Relaxed structures: Fm-3m PbSe(100) on Pmc21 ScAlN2(010) [wurtzite (10-10)]

5 cells of PbSe(100) on 6 of ScAlN2(010), with [031] along [001]; the film is strained by +2.6% and +1.6% in the plane and −0.4% along its normal. The learned potential PET-MAD placed the film on the substrate, for up to three pairs of terminations. DFT then relaxed up to 6 Å on each side of the interface, with the rest of the substrate held and the rest of the film rigid, and the same atoms of each slab alone.

The strained slab of Fm-3m PbSe(100) alone (40 Pb and 40 Se atoms), relaxed in r2SCAN+rVV10:
80
Lattice="0 9.8678 0 -9.9652 0 0 0 0 34.56" pbc="T T F"
Se -9.637 1.268 6.589
Se -5.652 3.244 6.588
Se -1.666 5.215 6.589
Se -7.644 7.19 6.588
Se -3.659 9.163 6.589
Pb -6.436 0.306 6.654
Pb -2.449 2.276 6.653
Pb -8.43 4.253 6.654
Pb -4.442 6.223 6.655
Pb -0.456 8.198 6.654
Se -6.595 0.288 9.528
Pb -9.533 1.278 9.5
Se -2.609 2.261 9.528
Pb -5.547 3.252 9.499
Se -8.589 4.235 9.528
Pb -1.561 5.226 9.499
Se -4.602 6.208 9.528
Pb -7.54 7.2 9.499
Se -0.616 8.182 9.528
Pb -3.554 9.172 9.5
Pb -6.556 0.3 12.685
Se -9.546 1.287 12.685
Pb -2.57 2.274 12.685
Se -5.559 3.261 12.685
Pb -8.549 4.248 12.685
Se -1.573 5.234 12.685
Pb -4.563 6.221 12.685
Se -7.553 7.208 12.685
Pb -0.577 8.195 12.685
Se -3.567 9.181 12.685
Se -6.556 0.3 15.746
Pb -9.546 1.287 15.746
Se -2.57 2.274 15.746
Pb -5.559 3.261 15.746
Se -8.549 4.248 15.746
Pb -1.573 5.234 15.746
Se -4.563 6.221 15.746
Pb -7.553 7.208 15.746
Se -0.577 8.195 15.746
Pb -3.567 9.181 15.746
Pb -6.556 0.3 18.806
Se -9.546 1.287 18.806
Pb -2.57 2.274 18.806
Se -5.559 3.261 18.806
Pb -8.549 4.248 18.806
Se -1.573 5.234 18.806
Pb -4.563 6.221 18.806
Se -7.553 7.208 18.806
Pb -0.577 8.195 18.806
Se -3.567 9.181 18.806
Se -6.556 0.3 21.867
Pb -9.546 1.287 21.867
Se -2.57 2.274 21.867
Pb -5.559 3.261 21.867
Se -8.549 4.248 21.867
Pb -1.573 5.234 21.867
Se -4.563 6.221 21.867
Pb -7.553 7.208 21.867
Se -0.577 8.195 21.867
Pb -3.567 9.181 21.867
Pb -6.551 0.292 25.085
Se -9.543 1.278 25.072
Pb -2.565 2.266 25.085
Se -5.557 3.252 25.072
Pb -8.544 4.239 25.085
Se -1.571 5.225 25.072
Pb -4.558 6.213 25.085
Se -7.55 7.199 25.072
Pb -0.572 8.186 25.085
Se -3.564 9.172 25.072
Pb -9.553 1.278 27.929
Pb -5.567 3.251 27.929
Pb -1.581 5.225 27.929
Pb -7.56 7.199 27.929
Pb -3.574 9.172 27.929
Se -6.544 0.284 27.963
Se -2.558 2.258 27.963
Se -8.537 4.231 27.963
Se -4.551 6.205 27.963
Se -0.565 8.178 27.963
